Relaxed structures: Pnma CaTiO3(100) on Immm CsS(101)

2 cells of CaTiO3(100) on 2 of CsS(101), with [010] along [010]; the film is strained by −3.8% and −4.3% in the plane and +3.1% along its normal. The learned potential PET-MAD placed the film on the substrate, for up to three pairs of terminations. DFT then relaxed up to 6 Å on each side of the interface, with the rest of the substrate held and the rest of the film rigid, and the same atoms of each slab alone.

The interface (28 Ca, 20 Cs, 84 O, 20 S and 28 Ti atoms), relaxed in r2SCAN+rVV10:
180
Lattice="4.2618 5.9651 0 -8.349 5.9651 0 0 0 53.76" pbc="T T F"
Cs -6.675 4.771 7.356
Cs -0.369 4.771 7.356
S 1.467 2.15 8.475
S -3.601 3.867 8.46
S 2.705 3.867 8.46
S -0.577 8.115 8.475
Cs -1.696 1.216 9.627
Cs -3.74 7.181 9.627
Cs -4.605 3.295 11.723
Cs 1.7 3.295 11.723
S -1.478 2.35 12.906
S -4.746 6.602 12.906
S 1.559 6.602 12.906
S -3.522 8.315 12.906
Cs -7.921 5.659 14.081
Cs -1.615 5.659 14.081
Cs -2.521 1.801 16.174
Cs -4.564 7.766 16.174
S 0.61 0.858 17.35
S -2.658 5.11 17.35
S 3.648 5.11 17.35
S -1.434 6.823 17.35
Cs -5.832 4.167 18.525
Cs 0.473 4.167 18.525
Cs -0.432 0.309 20.618
Cs -2.476 6.274 20.618
S -0.569 3.618 21.794
S -5.651 5.331 21.794
S 0.655 5.331 21.794
S -2.613 9.583 21.794
Cs -3.718 2.656 22.482
Cs -5.781 8.636 22.713
Cs -0.1 4.585 25.195
Cs -6.433 4.606 25.317
Cs -3.318 6.885 25.29
Cs -1.335 0.964 25.372
S -3.281 3.629 25.657
S -0.227 7.905 25.663
S -6.522 7.898 26.019
S -5.314 9.589 26.015
O -0.855 2.683 27.729
O -4.947 5.704 27.721
O 1.46 5.922 27.729
O -2.725 8.816 27.721
O -0.028 0.034 28.142
O -2.277 6.146 28.145
Ca -4.774 7.929 28.35
O -4.336 3.112 28.504
Ti 0.423 1.847 28.621
Ti -3.671 4.855 28.595
Ti 2.665 4.985 28.623
Ti -1.508 7.883 28.593
O 1.544 3.416 28.711
Ca -0.391 4.799 28.657
Ca -2.585 1.861 29.043
Ca -6.677 4.785 29.017
O -6.328 7.083 29.849
O -4.477 9.675 29.848
O -2.15 4.135 29.907
O -0.333 6.678 29.907
O -0.395 2.101 30.288
O -4.456 5.222 30.282
O 2.16 5.677 30.289
O -2.109 8.507 30.282
Ca 1.794 3.238 31.09
Ca -2.397 6.232 31.164
O -2.862 2.059 31.406
O -6.952 4.981 31.362
Ti -5.638 6.328 31.446
Ti -3.538 9.267 31.446
Ti -1.477 3.324 31.487
O 0.012 4.511 31.537
Ti 0.651 6.305 31.487
O -4.196 7.517 31.625
Ca -0.468 0.348 31.829
Ca -4.702 3.373 31.787
O -2.461 4.46 32.65
O -0.742 6.867 32.65
O -6.672 7.43 32.62
O -4.916 9.888 32.62
O -0.769 2.428 33.125
O -4.937 5.409 33.118
O 1.728 5.925 33.126
O -2.442 8.901 33.118
Ca -0.434 4.831 33.957
Ca -4.609 7.814 33.957
O -0.064 0.06 34.146
O -4.239 3.043 34.146
Ti 0.647 1.804 34.279
Ti -3.527 4.787 34.279
Ti 2.778 4.788 34.28
Ti -1.397 7.771 34.28
O 1.36 3.547 34.414
O -2.814 6.53 34.414
Ca -2.445 1.76 34.6
Ca -6.62 4.743 34.6
O -2.103 4.16 35.447
O -0.343 6.625 35.447
O -6.277 7.143 35.447
O -4.518 9.608 35.447
O -0.386 2.15 35.919
O -4.561 5.133 35.919
O 2.112 5.653 35.918
O -2.062 8.636 35.918
Ca 1.774 3.251 36.766
Ca -2.401 6.233 36.766
O -2.857 2.056 36.954
O -7.032 5.038 36.954
Ti -1.439 3.297 37.083
Ti -5.613 6.28 37.083
Ti 0.691 6.278 37.086
Ti -3.484 9.261 37.086
O -0.02 4.535 37.22
O -4.195 7.517 37.22
Ca -0.478 0.356 37.408
Ca -4.653 3.339 37.408
O -2.493 4.439 38.252
O -0.733 6.903 38.253
O -6.667 7.422 38.252
O -4.907 9.886 38.253
O -0.773 2.428 38.726
O -4.948 5.411 38.726
O 1.725 5.931 38.729
O -2.45 8.914 38.729
Ca -0.434 4.831 39.571
Ca -4.609 7.814 39.571
O -0.064 0.06 39.76
O -4.239 3.043 39.76
Ti 0.647 1.804 39.893
Ti -3.527 4.787 39.893
Ti 2.778 4.788 39.894
Ti -1.397 7.771 39.894
O 1.36 3.547 40.028
O -2.814 6.53 40.028
Ca -2.445 1.76 40.214
Ca -6.62 4.743 40.214
O -2.103 4.16 41.06
O -0.343 6.625 41.061
O -6.277 7.143 41.06
O -4.518 9.608 41.061
O -0.391 2.133 41.536
O -4.565 5.116 41.536
O 2.13 5.663 41.536
O -2.045 8.646 41.536
Ca 1.803 3.231 42.344
Ca -2.372 6.213 42.344
O -2.878 2.072 42.568
O -7.053 5.055 42.568
Ti -1.396 3.244 42.714
Ti -5.57 6.226 42.714
Ti 0.755 6.256 42.716
Ti -3.419 9.239 42.716
O -0.044 4.551 42.82
O -4.219 7.534 42.82
Ca -0.489 0.363 43.056
Ca -4.664 3.346 43.056
O -2.554 4.432 43.865
O -0.746 6.966 43.865
O -6.729 7.414 43.865
O -4.92 9.948 43.865
O -0.764 2.466 44.305
O -4.938 5.448 44.305
O 1.696 5.908 44.306
O -2.479 8.891 44.306
Ca -0.317 4.748 45.202
Ca -4.491 7.731 45.202
Ti 0.867 1.738 45.522
Ti 2.914 4.603 45.522
Ti -3.308 4.721 45.522
Ti -1.26 7.586 45.522
O -0.46 0.346 45.836
Ca -2.393 1.727 45.83
O -4.635 3.329 45.836
Ca -6.568 4.709 45.83
O 1.392 3.528 45.906
O -2.782 6.51 45.906
O -2.063 3.885 46.431
O -0.066 6.678 46.43
O -6.237 6.867 46.431
O -4.24 9.661 46.43

The strained slab of Pnma CaTiO3(100) alone (28 Ca, 84 O and 28 Ti atoms), relaxed in r2SCAN+rVV10:
140
Lattice="4.2618 5.9651 0 -8.349 5.9651 0 0 0 32" pbc="T T F"
O -0.812 2.689 6.654
O -4.986 5.672 6.654
O 1.468 5.88 6.654
O -2.707 8.862 6.654
O -0.072 0.066 7.176
O -4.247 3.049 7.176
O 1.747 3.271 7.28
Ca -0.462 4.849 7.255
O -2.426 6.252 7.279
Ca -4.637 7.832 7.255
Ti 0.435 1.857 7.56
Ti -3.739 4.84 7.559
Ti 2.659 4.97 7.56
Ti -1.515 7.952 7.559
Ca -2.545 1.833 7.901
Ca -6.719 4.814 7.9
O -2.102 4.113 8.77
O -0.298 6.639 8.77
O -6.276 7.096 8.77
O -4.472 9.622 8.77
O -0.319 2.142 9.219
O -4.493 5.125 9.219
O 2.145 5.591 9.219
O -2.03 8.573 9.219
Ca 1.8 3.233 10.004
Ca -2.374 6.215 10.004
O -2.822 2.03 10.277
O -6.996 5.012 10.277
Ti -1.471 3.343 10.372
Ti -5.646 6.325 10.371
Ti 0.636 6.292 10.371
Ti -3.539 9.275 10.371
O 0.018 4.506 10.512
O -4.157 7.489 10.512
Ca -0.497 0.368 10.749
Ca -4.672 3.351 10.749
O -2.479 4.457 11.534
O -0.745 6.885 11.534
O -6.654 7.439 11.534
O -4.919 9.867 11.534
O -0.769 2.423 12.039
O -4.943 5.405 12.039
O 1.733 5.925 12.039
O -2.441 8.908 12.039
Ca -0.434 4.83 12.869
Ca -4.609 7.813 12.869
O -0.065 0.06 13.059
O -4.239 3.042 13.059
Ti 0.647 1.804 13.191
Ti -3.528 4.786 13.191
Ti 2.778 4.788 13.192
Ti -1.397 7.77 13.192
O 1.36 3.547 13.326
O -2.815 6.529 13.326
Ca -2.445 1.76 13.512
Ca -6.62 4.742 13.512
O -2.103 4.16 14.359
O -0.343 6.624 14.359
O -6.277 7.142 14.359
O -4.518 9.607 14.359
O -0.386 2.15 14.831
O -4.561 5.133 14.831
O 2.112 5.652 14.831
O -2.062 8.635 14.831
Ca 1.774 3.25 15.678
Ca -2.401 6.233 15.678
O -2.857 2.055 15.866
O -7.032 5.038 15.866
Ti -1.439 3.297 15.996
Ti -5.614 6.279 15.996
Ti 0.69 6.278 15.998
Ti -3.484 9.26 15.998
O -0.02 4.534 16.132
O -4.195 7.516 16.132
Ca -0.479 0.356 16.32
Ca -4.653 3.338 16.32
O -2.493 4.439 17.164
O -0.733 6.902 17.166
O -6.668 7.421 17.164
O -4.907 9.885 17.166
O -0.774 2.428 17.638
O -4.948 5.41 17.638
O 1.725 5.93 17.641
O -2.45 8.913 17.641
Ca -0.434 4.83 18.483
Ca -4.609 7.813 18.483
O -0.065 0.06 18.672
O -4.239 3.042 18.672
Ti 0.647 1.804 18.805
Ti -3.528 4.786 18.805
Ti 2.778 4.788 18.806
Ti -1.397 7.77 18.806
O 1.36 3.547 18.94
O -2.815 6.529 18.94
Ca -2.445 1.76 19.126
Ca -6.62 4.742 19.126
O -2.103 4.16 19.973
O -0.343 6.624 19.973
O -6.277 7.142 19.973
O -4.518 9.607 19.973
O -0.391 2.133 20.448
O -4.565 5.115 20.448
O 2.129 5.663 20.448
O -2.045 8.645 20.448
Ca 1.802 3.23 21.256
Ca -2.372 6.213 21.256
O -2.879 2.071 21.48
O -7.053 5.054 21.48
Ti -1.396 3.243 21.627
Ti -5.571 6.226 21.627
Ti 0.755 6.255 21.628
Ti -3.42 9.238 21.628
O -0.044 4.551 21.732
O -4.219 7.533 21.732
Ca -0.489 0.363 21.968
Ca -4.664 3.345 21.968
O -2.554 4.431 22.777
O -0.746 6.965 22.777
O -6.729 7.414 22.777
O -4.921 9.947 22.777
O -0.764 2.465 23.218
O -4.938 5.447 23.218
O 1.696 5.908 23.218
O -2.479 8.89 23.218
Ca -0.317 4.747 24.114
Ca -4.492 7.73 24.114
Ti 0.867 1.738 24.434
Ti 2.914 4.602 24.434
Ti -3.308 4.72 24.434
Ti -1.261 7.585 24.434
O -0.46 0.346 24.748
Ca -2.394 1.726 24.742
O -4.635 3.328 24.748
Ca -6.568 4.709 24.742
O 1.392 3.527 24.819
O -2.783 6.51 24.819
O -2.063 3.884 25.344
O -0.066 6.678 25.343
O -6.237 6.867 25.344
O -4.241 9.66 25.343
